Relaxed structures: Cmc21 Ag2GeS3(100) on P21/c HfO2(11-1)

2 cells of Ag2GeS3(100) on 2 of HfO2(11-1), with [010] along [101]; the film is strained by +1.4% and −4.4% in the plane and +2.4% along its normal. The learned potential PET-MAD placed the film on the substrate, for up to three pairs of terminations. DFT then relaxed up to 6 Å on each side of the interface, with the rest of the substrate held and the rest of the film rigid, and the same atoms of each slab alone.

The strained slab of Cmc21 Ag2GeS3(100) alone (32 Ag, 16 Ge and 48 S atoms), relaxed in r2SCAN+rVV10:
96
Lattice="6.7011 0 0 -0.268 13.0119 0 0 0 35.84" pbc="T T F"
S 2.437 2.592 6.961
S 6.172 5.923 7.029
S 2.291 9.104 6.962
S 6.047 12.442 7.031
Ag 0.203 1.75 7.633
Ag 1.587 4.799 7.562
Ag 0.066 8.24 7.624
Ag 1.465 11.321 7.565
Ge 3.26 2.113 8.91
Ge 5.282 5.412 8.936
Ge 3.121 8.619 8.905
Ge 5.155 11.918 8.933
S 5.312 3.061 9.024
S 3.186 6.277 8.957
S 5.175 9.566 9.006
S 3.06 12.785 8.965
S 2.275 2.667 10.781
Ag 1.886 5.12 10.816
S 6.226 5.93 10.834
S 2.143 9.168 10.781
Ag 1.76 11.62 10.817
S 6.098 12.424 10.835
Ag 6.614 1.877 10.872
Ag 6.472 8.399 10.861
Ag 3.208 1.902 13.055
S 5.59 2.667 13.055
Ag 5.2 5.151 13.056
S 2.839 5.924 13.057
Ag 3.074 8.408 13.055
S 5.456 9.172 13.055
Ag 5.066 11.657 13.056
S 2.705 12.43 13.057
Ge 6.526 2.114 14.935
S 1.905 3.019 14.935
Ge 1.896 5.359 14.933
S 6.5 6.27 14.932
Ge 6.392 8.619 14.935
S 1.771 9.525 14.935
Ge 1.762 11.865 14.933
S 6.366 12.776 14.932
Ag 3.208 1.891 16.811
S 5.583 2.672 16.809
Ag 5.205 5.157 16.811
S 2.84 5.914 16.812
Ag 3.074 8.397 16.811
S 5.449 9.178 16.809
Ag 5.071 11.664 16.811
S 2.706 12.42 16.812
Ag 6.559 1.902 19.047
S 2.24 2.667 19.047
Ag 1.849 5.151 19.049
S 6.19 5.924 19.049
Ag 6.425 8.408 19.047
S 2.106 9.172 19.047
Ag 1.715 11.657 19.049
S 6.056 12.43 19.049
Ge 3.176 2.114 20.927
S 5.256 3.019 20.927
Ge 5.247 5.359 20.925
S 3.15 6.27 20.924
Ge 3.042 8.619 20.927
S 5.122 9.525 20.927
Ge 5.113 11.865 20.925
S 3.016 12.776 20.924
Ag 6.559 1.891 22.803
S 2.233 2.672 22.802
Ag 1.855 5.157 22.804
S 6.19 5.914 22.804
Ag 6.425 8.397 22.803
S 2.099 9.178 22.802
Ag 1.721 11.664 22.804
S 6.056 12.42 22.804
Ag 3.236 1.893 25.01
Ag 5.207 5.105 25.038
S 2.861 5.928 25.031
Ag 3.102 8.399 25.01
Ag 5.073 11.611 25.038
S 2.727 12.434 25.031
S 5.609 2.657 25.057
S 5.475 9.163 25.057
S 1.918 3.06 26.84
S 1.784 9.566 26.84
Ge 6.567 2.112 26.94
Ge 1.918 5.401 26.924
S 6.529 6.283 26.872
Ge 6.433 8.618 26.94
Ge 1.784 11.907 26.924
S 6.395 12.789 26.872
Ag 3.511 1.724 28.243
Ag 3.377 8.23 28.243
Ag 4.949 4.851 28.288
Ag 4.815 11.357 28.288
S 2.799 5.908 28.835
S 2.665 12.414 28.835
S 5.731 2.607 28.878
S 5.597 9.113 28.878
